Relaxed structures from a DFT study of TiNCl adsorbed on N/Ti-terminated TiN(100)

They can include metastable forms and reference structures, such as a clean host or a free molecule. Learned potentials proposed many of the starting structures, and made any amorphous part.

A slab (ClN49Ti49, net moment 0.9 μB), relaxed in rev-vdW-DF2 with the first 48 atoms held:
99
Lattice="10.7848 0 0 -4.148 9.9552 0 0 0 22.5" pbc="T T F"
N 0.01 0 6
Ti 2.084 0.415 6
N 4.158 0.83 6
Ti 6.232 1.244 6
N 8.306 1.659 6
Ti -0.405 2.074 6
N 1.669 2.489 6
Ti 3.743 2.904 6
N 5.817 3.318 6
Ti 7.891 3.733 6
N -0.82 4.148 6
Ti 1.254 4.563 6
N 3.328 4.978 6
Ti 5.402 5.392 6
N 7.476 5.807 6
Ti -1.234 6.222 6
N 0.84 6.637 6
Ti 2.914 7.052 6
N 4.988 7.466 6
Ti 7.062 7.881 6
N -1.649 8.296 6
Ti 0.425 8.711 6
N 2.499 9.126 6
Ti 4.573 9.54 6
Ti 0.01 0 8.115
N 2.084 0.415 8.115
Ti 4.158 0.83 8.115
N 6.232 1.244 8.115
Ti 8.306 1.659 8.115
N -0.405 2.074 8.115
Ti 1.669 2.489 8.115
N 3.743 2.904 8.115
Ti 5.817 3.318 8.115
N 7.891 3.733 8.115
Ti -0.82 4.148 8.115
N 1.254 4.563 8.115
Ti 3.328 4.978 8.115
N 5.402 5.392 8.115
Ti 7.476 5.807 8.115
N -1.234 6.222 8.115
Ti 0.84 6.637 8.115
N 2.914 7.052 8.115
Ti 4.988 7.466 8.115
N 7.062 7.881 8.115
Ti -1.649 8.296 8.115
N 0.425 8.711 8.115
Ti 2.499 9.126 8.115
N 4.573 9.54 8.115
N 0.01 0.001 10.249
Ti 2.079 0.396 10.229
N 4.157 0.829 10.238
Ti 6.234 1.235 10.208
N 8.303 1.653 10.241
Ti -0.406 2.071 10.219
N 1.669 2.489 10.24
Ti 3.741 2.9 10.212
N 5.814 3.322 10.24
Ti 7.891 3.744 10.216
N -0.821 4.152 10.239
Ti 1.247 4.565 10.212
N 3.327 4.977 10.241
Ti 5.402 5.435 10.218
N 7.474 5.809 10.247
Ti -1.255 6.238 10.229
N 0.845 6.638 10.246
Ti 2.949 7.061 10.215
Ti 0.404 8.706 10.23
N 2.499 9.124 10.24
Ti 4.593 9.502 10.219
N 4.991 7.468 10.268
Ti 7.047 7.878 10.313
N -1.658 8.294 10.253
Ti 4.159 0.845 12.233
Ti 8.285 1.672 12.227
Ti 1.681 2.501 12.231
Ti 5.799 3.297 12.225
Ti -0.806 4.144 12.232
Ti 3.324 4.965 12.231
Ti 0.84 6.618 12.234
Ti 2.482 9.136 12.231
Ti -0.008 0.09 12.27
N 5.386 5.358 12.331
Ti 7.488 5.719 12.269
Ti -1.542 8.321 12.323
N 4.55 9.568 12.33
N 2.09 0.435 12.362
N 6.232 1.246 12.373
N -0.409 2.082 12.387
N 3.742 2.906 12.378
N 7.885 3.725 12.385
N 1.253 4.563 12.378
N -1.225 6.208 12.362
N 2.89 7.043 12.365
N 7.071 7.885 12.411
N 0.454 8.716 12.37
Ti 4.91 7.454 12.65
Ti 7.032 7.873 14.337
N 5.286 7.526 14.446
Cl -1.509 8.333 15.014
